Relaxed surfaces of Y2Co2Ge2C (C2/m)

Miller indices refer to the conventional cell with roughly a = 10.7 Å, b = 3.9 Å, c = 6.9 Å, beta = 128.3°. A slab's termination, or an adsorbate's site, needn't be the most stable one. Unless it was free, the lattice is the bulk crystal's, which may come from another functional.

A (001) slab (4 C, 8 Co, 8 Ge and 8 Y atoms), relaxed in r2SCAN:
28
Lattice="3.9256 0 0 0 10.7276 0 0 0 23.7656" pbc="T T F"
Ge 1.963 2.383 7.629
Ge 0 7.747 7.629
Y 0 4.663 7.722
Y 1.963 10.026 7.722
Co 0 1.711 8.77
Co 1.963 7.075 8.77
C 1.963 5.356 9.191
C 0 10.72 9.191
Co 1.963 3.656 9.675
Co 0 9.02 9.675
Y 1.963 0.64 10.77
Ge 0 3.011 10.783
Y 0 6.004 10.77
Ge 1.963 8.375 10.783
Ge 0 1.261 12.983
Y 1.963 3.632 12.996
Ge 1.963 6.625 12.983
Y 0 8.996 12.996
Co 1.963 0.617 14.09
Co 0 5.981 14.09
C 0 4.28 14.575
C 1.963 9.644 14.575
Co 0 2.562 14.996
Co 1.963 7.926 14.996
Y 1.963 4.974 16.044
Y 0 10.338 16.044
Ge 1.963 1.89 16.137
Ge 0 7.253 16.137

A (001) slab with N added as an adsorbate (8 C, 16 Co, 16 Ge, 1 N and 16 Y atoms, net moment 1 μB), relaxed in r2SCAN with the first 28 atoms held:
57
Lattice="7.8511 0 0 0 10.7276 0 0 0 23.7656" pbc="T T F"
Ge 1.963 2.383 6.379
Ge 5.888 2.383 6.379
Ge 0 7.747 6.379
Ge 3.926 7.747 6.379
Y 0 4.663 6.472
Y 3.926 4.663 6.472
Y 1.963 10.026 6.472
Y 5.888 10.026 6.472
Co 0 1.711 7.52
Co 3.926 1.711 7.52
Co 1.963 7.075 7.52
Co 5.888 7.075 7.52
C 1.963 5.356 7.941
C 5.888 5.356 7.941
C 0 10.72 7.941
C 3.926 10.72 7.941
Co 1.963 3.656 8.425
Co 5.888 3.656 8.425
Co 0 9.02 8.425
Co 3.926 9.02 8.425
Y 1.963 0.64 9.52
Y 5.888 0.64 9.52
Ge 0 3.011 9.533
Ge 3.926 3.011 9.533
Y 0 6.004 9.52
Y 3.926 6.004 9.52
Ge 1.963 8.375 9.533
Ge 5.888 8.375 9.533
Ge 0 1.258 11.725
Ge 3.926 1.265 11.734
Ge 1.991 6.622 11.738
Ge 5.86 6.622 11.738
Y 0 9.002 11.699
Y 3.926 8.988 11.739
Y 1.97 3.656 11.802
Y 5.881 3.656 11.802
Co 1.966 0.593 12.815
Co 5.885 0.593 12.815
Co 0 6.006 12.772
Co 3.926 5.935 12.91
C 0 4.298 13.273
C 1.951 9.62 13.302
C 5.9 9.62 13.302
C 3.926 4.264 13.379
Co 0 2.581 13.721
Co 1.967 7.902 13.726
Co 5.884 7.902 13.726
Co 3.926 2.554 13.755
Ge 1.958 1.872 14.847
Ge 5.893 1.872 14.847
Y 0 10.326 14.758
Y 3.926 10.312 14.768
Ge 3.926 7.244 14.896
Ge 0 7.324 14.947
Y 1.778 4.986 15.012
Y 6.073 4.986 15.012
N 0 5.769 15.989

A (001) slab with O added as an adsorbate (8 C, 16 Co, 16 Ge, 1 O and 16 Y atoms, net moment 0.8 μB), relaxed in r2SCAN with the first 28 atoms held:
57
Lattice="7.8511 0 0 0 10.7276 0 0 0 23.7656" pbc="T T F"
Ge 1.963 2.383 6.379
Ge 5.888 2.383 6.379
Ge 0 7.747 6.379
Ge 3.926 7.747 6.379
Y 0 4.663 6.472
Y 3.926 4.663 6.472
Y 1.963 10.026 6.472
Y 5.888 10.026 6.472
Co 0 1.711 7.52
Co 3.926 1.711 7.52
Co 1.963 7.075 7.52
Co 5.888 7.075 7.52
C 1.963 5.356 7.941
C 5.888 5.356 7.941
C 0 10.72 7.941
C 3.926 10.72 7.941
Co 1.963 3.656 8.425
Co 5.888 3.656 8.425
Co 0 9.02 8.425
Co 3.926 9.02 8.425
Y 1.963 0.64 9.52
Y 5.888 0.64 9.52
Ge 0 3.011 9.533
Ge 3.926 3.011 9.533
Y 0 6.004 9.52
Y 3.926 6.004 9.52
Ge 1.963 8.375 9.533
Ge 5.888 8.375 9.533
Ge 3.948 1.261 11.732
Ge 7.829 1.261 11.732
Y 1.963 3.64 11.702
Y 5.888 3.626 11.738
Ge 1.963 6.623 11.732
Ge 5.888 6.633 11.739
Y 3.931 9.016 11.787
Y 7.846 9.016 11.787
Co 1.963 0.651 12.786
Co 3.929 5.958 12.821
Co 7.848 5.958 12.821
Co 5.888 0.587 12.893
C 0.001 4.257 13.308
C 3.925 4.257 13.308
C 1.963 9.668 13.286
C 5.888 9.639 13.361
Co 3.936 2.532 13.736
Co 7.841 2.532 13.736
Co 1.963 7.946 13.721
Co 5.888 7.932 13.76
Y 5.888 4.944 14.771
Y 1.963 4.972 14.754
Ge 5.888 1.83 14.934
Ge 1.963 1.971 14.856
Ge 0.004 7.245 14.857
Ge 3.921 7.245 14.857
Y 0.166 10.346 14.962
Y 3.76 10.346 14.962
O 1.963 0.356 15.981

A (001) slab (4 C, 8 Co, 8 Ge and 8 Y atoms), relaxed in RPBE:
28
Lattice="3.9548 0 0 0 10.8282 0 0 0 23.9313" pbc="T T F"
Ge 1.977 2.432 7.597
Ge 0 7.846 7.597
Y 0 4.743 7.745
Y 1.977 10.157 7.745
Co 0 1.737 8.815
Co 1.977 7.151 8.815
C 1.977 5.408 9.213
C 0 10.822 9.213
Co 1.977 3.684 9.691
Co 0 9.099 9.691
Y 1.977 0.626 10.835
Y 0 6.04 10.835
Ge 0 3.049 10.864
Ge 1.977 8.463 10.864
Ge 0 1.232 13.067
Y 1.977 3.655 13.096
Ge 1.977 6.646 13.067
Y 0 9.069 13.096
Co 1.977 0.596 14.241
Co 0 6.01 14.241
C 0 4.287 14.718
C 1.977 9.701 14.718
Co 0 2.544 15.117
Co 1.977 7.958 15.117
Y 1.977 4.952 16.187
Y 0 10.366 16.187
Ge 1.977 1.849 16.335
Ge 0 7.263 16.335

A (001) slab with H added as an adsorbate (8 C, 16 Co, 16 Ge, 1 H and 16 Y atoms), relaxed in RPBE with the first 28 atoms held:
57
Lattice="7.9097 0 0 0 10.8282 0 0 0 23.9313" pbc="T T F"
Ge 1.977 2.432 6.347
Ge 5.932 2.432 6.347
Ge 0 7.846 6.347
Ge 3.955 7.846 6.347
Y 0 4.743 6.495
Y 3.955 4.743 6.495
Y 1.977 10.157 6.495
Y 5.932 10.157 6.495
Co 0 1.737 7.565
Co 3.955 1.737 7.565
Co 1.977 7.151 7.565
Co 5.932 7.151 7.565
C 1.977 5.408 7.963
C 5.932 5.408 7.963
C 0 10.822 7.963
C 3.955 10.822 7.963
Co 1.977 3.684 8.441
Co 5.932 3.684 8.441
Co 0 9.099 8.441
Co 3.955 9.099 8.441
Y 1.977 0.626 9.585
Y 5.932 0.626 9.585
Ge 0 3.049 9.614
Ge 3.955 3.049 9.614
Y 0 6.04 9.585
Y 3.955 6.04 9.585
Ge 1.977 8.463 9.614
Ge 5.932 8.463 9.614
Ge 0 1.226 11.79
Ge 3.955 1.251 11.811
Ge 1.996 6.648 11.823
Ge 5.914 6.648 11.823
Y 0 9.07 11.834
Y 3.955 9.089 11.83
Y 1.983 3.662 11.861
Y 5.927 3.662 11.861
Co 1.977 0.594 12.966
Co 5.932 0.594 12.966
Co 0 5.99 12.964
Co 3.955 5.995 13.057
C 0 4.26 13.434
C 3.955 4.287 13.499
C 2.002 9.706 13.463
C 5.908 9.706 13.463
Co 0 2.509 13.829
Co 3.955 2.556 13.881
Co 2.024 7.966 13.862
Co 5.886 7.966 13.862
Ge 0 7.419 14.904
Y 0 10.403 14.916
Y 3.955 10.358 14.942
Y 1.841 4.916 15.033
Y 6.068 4.916 15.033
Ge 1.978 1.836 15.062
Ge 5.932 1.836 15.062
Ge 3.955 7.23 15.143
H 0 5.108 16.285

A (001) slab with H added as an adsorbate (8 C, 16 Co, 16 Ge, 1 H and 16 Y atoms), relaxed in RPBE with the first 28 atoms held:
57
Lattice="7.9097 0 0 0 10.8282 0 0 0 23.9313" pbc="T T F"
Ge 1.977 2.432 6.347
Ge 5.932 2.432 6.347
Ge 0 7.846 6.347
Ge 3.955 7.846 6.347
Y 0 4.743 6.495
Y 3.955 4.743 6.495
Y 1.977 10.157 6.495
Y 5.932 10.157 6.495
Co 0 1.737 7.565
Co 3.955 1.737 7.565
Co 1.977 7.151 7.565
Co 5.932 7.151 7.565
C 1.977 5.408 7.963
C 5.932 5.408 7.963
C 0 10.822 7.963
C 3.955 10.822 7.963
Co 1.977 3.684 8.441
Co 5.932 3.684 8.441
Co 0 9.099 8.441
Co 3.955 9.099 8.441
Y 1.977 0.626 9.585
Y 5.932 0.626 9.585
Ge 0 3.049 9.614
Ge 3.955 3.049 9.614
Y 0 6.04 9.585
Y 3.955 6.04 9.585
Ge 1.977 8.463 9.614
Ge 5.932 8.463 9.614
Ge 3.965 1.237 11.8
Ge 7.9 1.237 11.8
Ge 5.932 6.642 11.818
Ge 1.977 6.658 11.832
Y 1.977 3.659 11.854
Y 5.932 3.651 11.852
Y 0.003 9.078 11.853
Y 3.952 9.078 11.853
Co 1.977 0.64 12.937
Co 5.932 0.58 12.976
Co 0.002 5.989 12.998
Co 3.952 5.989 12.998
C 0.012 4.265 13.485
C 3.943 4.265 13.485
C 5.932 9.696 13.478
C 1.977 9.753 13.475
Co 0.014 2.518 13.854
Co 3.94 2.518 13.854
Co 1.977 8 13.863
Co 5.932 7.955 13.865
Y 5.932 4.951 14.935
Y 0.024 10.393 14.944
Y 3.931 10.393 14.944
Y 1.977 4.948 14.969
Ge 5.932 1.855 15.056
Ge 0.001 7.281 15.065
Ge 3.954 7.281 15.065
Ge 1.977 1.845 15.23
H 1.977 3.208 16.309

A (001) slab with H added as an adsorbate (8 C, 16 Co, 16 Ge, 1 H and 16 Y atoms), relaxed in RPBE with the first 28 atoms held:
57
Lattice="7.9097 0 0 0 10.8282 0 0 0 23.9313" pbc="T T F"
Ge 1.977 2.432 6.347
Ge 5.932 2.432 6.347
Ge 0 7.846 6.347
Ge 3.955 7.846 6.347
Y 0 4.743 6.495
Y 3.955 4.743 6.495
Y 1.977 10.157 6.495
Y 5.932 10.157 6.495
Co 0 1.737 7.565
Co 3.955 1.737 7.565
Co 1.977 7.151 7.565
Co 5.932 7.151 7.565
C 1.977 5.408 7.963
C 5.932 5.408 7.963
C 0 10.822 7.963
C 3.955 10.822 7.963
Co 1.977 3.684 8.441
Co 5.932 3.684 8.441
Co 0 9.099 8.441
Co 3.955 9.099 8.441
Y 1.977 0.626 9.585
Y 5.932 0.626 9.585
Ge 0 3.049 9.614
Ge 3.955 3.049 9.614
Y 0 6.04 9.585
Y 3.955 6.04 9.585
Ge 1.977 8.463 9.614
Ge 5.932 8.463 9.614
Ge 3.955 1.229 11.805
Y 1.987 3.66 11.826
Y 5.923 3.66 11.826
Ge 1.996 6.654 11.801
Ge 5.914 6.654 11.801
Y 0 9.079 11.84
Y 3.955 9.063 11.835
Ge 0 1.249 11.871
Co 0 6.039 12.926
Co 1.989 0.583 12.984
Co 5.92 0.583 12.984
Co 3.955 5.993 12.993
C 0 4.329 13.341
C 3.955 4.272 13.47
C 1.979 9.692 13.456
C 5.931 9.692 13.456
Co 3.955 2.527 13.869
Co 1.982 7.951 13.867
Co 5.927 7.951 13.867
Co 0 2.676 14.056
Y 1.95 4.923 14.926
Y 5.96 4.923 14.926
Y 0 10.341 14.935
Y 3.955 10.298 14.952
Ge 2.035 1.755 15.098
Ge 5.875 1.755 15.098
Ge 0 7.224 15.055
Ge 3.955 7.222 15.086
H 0 3.34 15.478

A (001) slab with OH added as an adsorbate (8 C, 16 Co, 16 Ge, 1 H, 1 O and 16 Y atoms), relaxed in RPBE with the first 28 atoms held:
58
Lattice="7.9097 0 0 0 10.8282 0 0 0 23.9313" pbc="T T F"
Ge 1.977 2.432 6.347
Ge 5.932 2.432 6.347
Ge 0 7.846 6.347
Ge 3.955 7.846 6.347
Y 0 4.743 6.495
Y 3.955 4.743 6.495
Y 1.977 10.157 6.495
Y 5.932 10.157 6.495
Co 0 1.737 7.565
Co 3.955 1.737 7.565
Co 1.977 7.151 7.565
Co 5.932 7.151 7.565
C 1.977 5.408 7.963
C 5.932 5.408 7.963
C 0 10.822 7.963
C 3.955 10.822 7.963
Co 1.977 3.684 8.441
Co 5.932 3.684 8.441
Co 0 9.099 8.441
Co 3.955 9.099 8.441
Y 1.977 0.626 9.585
Y 5.932 0.626 9.585
Ge 0 3.049 9.614
Ge 3.955 3.049 9.614
Y 0 6.04 9.585
Y 3.955 6.04 9.585
Ge 1.977 8.463 9.614
Ge 5.932 8.463 9.614
Ge 3.974 1.231 11.827
Ge 7.891 1.231 11.827
Y 1.978 3.652 11.835
Y 5.932 3.677 11.818
Ge 1.978 6.64 11.782
Ge 5.932 6.672 11.808
Y 3.959 9.08 11.877
Y 7.906 9.08 11.877
Co 1.978 0.581 12.981
Co 3.956 6.004 12.953
Co 7.909 6.004 12.953
Co 5.933 0.576 13.062
C 3.992 4.291 13.452
C 7.873 4.291 13.452
C 1.978 9.674 13.461
C 5.933 9.703 13.512
Co 1.978 7.912 13.818
Co 4.015 2.553 13.856
Co 7.85 2.553 13.856
Co 5.933 7.971 13.883
Ge 1.978 2.072 14.868
Y 5.933 4.934 14.936
Y 1.978 5.012 14.907
Ge 3.957 7.24 15.053
Ge 7.908 7.24 15.053
Y 0.175 10.312 15.086
Y 3.78 10.312 15.086
Ge 5.932 1.794 15.155
O 1.978 10.361 16.568
H 1.978 0.171 17.298

A (001) slab with H added as an adsorbate (8 C, 16 Co, 16 Ge, 1 H and 16 Y atoms, net moment 0.3 μB), relaxed in r2SCAN with the first 28 atoms held:
57
Lattice="7.8511 0 0 0 10.7276 0 0 0 23.7656" pbc="T T F"
Ge 1.963 2.383 6.379
Ge 5.888 2.383 6.379
Ge 0 7.747 6.379
Ge 3.926 7.747 6.379
Y 0 4.663 6.472
Y 3.926 4.663 6.472
Y 1.963 10.026 6.472
Y 5.888 10.026 6.472
Co 0 1.711 7.52
Co 3.926 1.711 7.52
Co 1.963 7.075 7.52
Co 5.888 7.075 7.52
C 1.963 5.356 7.941
C 5.888 5.356 7.941
C 0 10.72 7.941
C 3.926 10.72 7.941
Co 1.963 3.656 8.425
Co 5.888 3.656 8.425
Co 0 9.02 8.425
Co 3.926 9.02 8.425
Y 1.963 0.64 9.52
Y 5.888 0.64 9.52
Ge 0 3.011 9.533
Ge 3.926 3.011 9.533
Y 0 6.004 9.52
Y 3.926 6.004 9.52
Ge 1.963 8.375 9.533
Ge 5.888 8.375 9.533
Ge 3.939 1.26 11.739
Ge 7.837 1.26 11.739
Y 1.963 3.633 11.73
Y 5.888 3.643 11.725
Ge 1.963 6.621 11.715
Ge 5.888 6.64 11.736
Y 3.933 9.005 11.767
Y 7.843 9.005 11.767
Co 1.963 0.608 12.825
Co 0.001 5.97 12.818
Co 3.925 5.97 12.818
Co 5.888 0.613 12.889
C 3.946 4.276 13.315
C 7.831 4.276 13.315
C 1.963 9.631 13.305
C 5.888 9.654 13.357
Co 3.966 2.562 13.742
Co 7.811 2.562 13.742
Co 1.963 7.904 13.712
Co 5.888 7.944 13.764
Ge 1.963 2.025 14.724
Y 1.963 5.002 14.765
Y 5.888 4.957 14.789
Ge 5.888 1.835 14.946
Ge 3.927 7.239 14.863
Ge 7.85 7.239 14.863
Y 0.121 10.301 14.9
Y 3.805 10.301 14.9
H 1.963 10.462 16.119

A (001) slab with CH3 added as an adsorbate (9 C, 16 Co, 16 Ge, 3 H and 16 Y atoms, net moment 0.3 μB), relaxed in r2SCAN with the first 28 atoms held:
60
Lattice="7.8511 0 0 0 10.7276 0 0 0 23.7656" pbc="T T F"
Ge 1.963 2.383 6.379
Ge 5.888 2.383 6.379
Ge 0 7.747 6.379
Ge 3.926 7.747 6.379
Y 0 4.663 6.472
Y 3.926 4.663 6.472
Y 1.963 10.026 6.472
Y 5.888 10.026 6.472
Co 0 1.711 7.52
Co 3.926 1.711 7.52
Co 1.963 7.075 7.52
Co 5.888 7.075 7.52
C 1.963 5.356 7.941
C 5.888 5.356 7.941
C 0 10.72 7.941
C 3.926 10.72 7.941
Co 1.963 3.656 8.425
Co 5.888 3.656 8.425
Co 0 9.02 8.425
Co 3.926 9.02 8.425
Y 1.963 0.64 9.52
Y 5.888 0.64 9.52
Ge 0 3.011 9.533
Ge 3.926 3.011 9.533
Y 0 6.004 9.52
Y 3.926 6.004 9.52
Ge 1.963 8.375 9.533
Ge 5.888 8.375 9.533
Ge 3.943 1.259 11.741
Ge 7.833 1.259 11.741
Y 1.963 3.631 11.731
Y 5.888 3.648 11.718
Ge 1.963 6.619 11.709
Ge 5.888 6.643 11.736
Y 3.934 9.007 11.774
Y 7.842 9.007 11.774
Co 1.963 0.608 12.826
Co 0 5.969 12.813
Co 3.925 5.97 12.814
Co 5.889 0.611 12.902
C 3.952 4.278 13.311
C 7.824 4.278 13.31
C 1.963 9.626 13.308
C 5.888 9.657 13.37
Co 3.975 2.566 13.738
Co 7.803 2.565 13.738
Co 1.962 7.895 13.7
Co 5.888 7.946 13.768
Ge 1.964 2.053 14.7
Y 1.963 5.011 14.761
Y 5.888 4.954 14.787
Ge 3.925 7.239 14.862
Ge 7.85 7.237 14.861
Y 0.158 10.296 14.927
Y 3.764 10.299 14.927
Ge 5.889 1.83 14.954
C 1.944 10.315 16.768
H 1.872 9.281 17.133
H 2.812 0.029 17.291
H 1.123 0.147 17.255

A (001) slab with C added as an adsorbate (9 C, 16 Co, 16 Ge and 16 Y atoms, net moment 0.2 μB), relaxed in r2SCAN with the first 28 atoms held:
57
Lattice="7.8511 0 0 0 10.7276 0 0 0 23.7656" pbc="T T F"
Ge 1.963 2.383 6.379
Ge 5.888 2.383 6.379
Ge 0 7.747 6.379
Ge 3.926 7.747 6.379
Y 0 4.663 6.472
Y 3.926 4.663 6.472
Y 1.963 10.026 6.472
Y 5.888 10.026 6.472
Co 0 1.711 7.52
Co 3.926 1.711 7.52
Co 1.963 7.075 7.52
Co 5.888 7.075 7.52
C 1.963 5.356 7.941
C 5.888 5.356 7.941
C 0 10.72 7.941
C 3.926 10.72 7.941
Co 1.963 3.656 8.425
Co 5.888 3.656 8.425
Co 0 9.02 8.425
Co 3.926 9.02 8.425
Y 1.963 0.64 9.52
Y 5.888 0.64 9.52
Ge 0 3.011 9.533
Ge 3.926 3.011 9.533
Y 0 6.004 9.52
Y 3.926 6.004 9.52
Ge 1.963 8.375 9.533
Ge 5.888 8.375 9.533
Ge 3.951 1.278 11.746
Ge 7.825 1.278 11.747
Ge 1.962 6.589 11.654
Y 3.961 8.996 11.73
Y 7.816 8.996 11.73
Y 1.962 3.652 11.773
Y 5.888 3.665 11.767
Ge 5.888 6.625 11.807
Co 1.963 0.672 12.805
Co 5.888 0.595 12.889
Co 0.02 6.009 12.908
Co 3.905 6.011 12.91
C 1.963 9.676 13.107
C 3.931 4.3 13.362
C 7.845 4.3 13.363
C 5.889 9.645 13.403
Co 1.962 7.962 13.552
Co 3.933 2.578 13.762
Co 7.842 2.578 13.764
Co 5.888 7.93 13.863
Y 5.888 5.004 14.834
Y 0.152 10.21 14.85
Y 3.771 10.211 14.85
Ge 1.963 1.889 14.885
Ge 5.887 1.868 14.892
Y 1.964 4.976 14.87
Ge 0.084 7.228 15.094
Ge 3.839 7.232 15.094
C 1.96 8.268 15.387

A (001) slab with C added as an adsorbate (9 C, 16 Co, 16 Ge and 16 Y atoms, net moment 0.3 μB), relaxed in r2SCAN with the first 28 atoms held:
57
Lattice="7.8511 0 0 0 10.7276 0 0 0 23.7656" pbc="T T F"
Ge 1.963 2.383 6.379
Ge 5.888 2.383 6.379
Ge 0 7.747 6.379
Ge 3.926 7.747 6.379
Y 0 4.663 6.472
Y 3.926 4.663 6.472
Y 1.963 10.026 6.472
Y 5.888 10.026 6.472
Co 0 1.711 7.52
Co 3.926 1.711 7.52
Co 1.963 7.075 7.52
Co 5.888 7.075 7.52
C 1.963 5.356 7.941
C 5.888 5.356 7.941
C 0 10.72 7.941
C 3.926 10.72 7.941
Co 1.963 3.656 8.425
Co 5.888 3.656 8.425
Co 0 9.02 8.425
Co 3.926 9.02 8.425
Y 1.963 0.64 9.52
Y 5.888 0.64 9.52
Ge 0 3.011 9.533
Ge 3.926 3.011 9.533
Y 0 6.004 9.52
Y 3.926 6.004 9.52
Ge 1.963 8.375 9.533
Ge 5.888 8.375 9.533
Y 1.963 3.639 11.728
Y 5.888 3.618 11.733
Ge 1.963 6.614 11.688
Ge 5.888 6.627 11.707
Ge 0.035 1.237 11.787
Ge 3.891 1.237 11.787
Y 3.927 9.017 11.765
Y 7.85 9.017 11.765
Co 5.888 0.589 12.843
Co 3.928 5.993 12.806
Co 7.849 5.993 12.806
Co 1.963 0.618 13.141
C 0.014 4.299 13.3
C 3.912 4.299 13.3
C 1.963 9.585 13.306
C 5.888 9.626 13.314
Co 3.968 2.592 13.712
Co 7.809 2.592 13.712
Co 1.963 7.887 13.683
Co 5.888 7.906 13.722
Y 1.963 5.03 14.783
Y 5.888 4.972 14.772
Ge 5.888 1.903 14.871
Ge 3.934 7.232 14.852
Ge 7.843 7.232 14.852
Y 3.944 10.266 14.927
Y 7.832 10.266 14.927
Ge 1.963 2.215 15.103
C 1.963 0.423 15.556
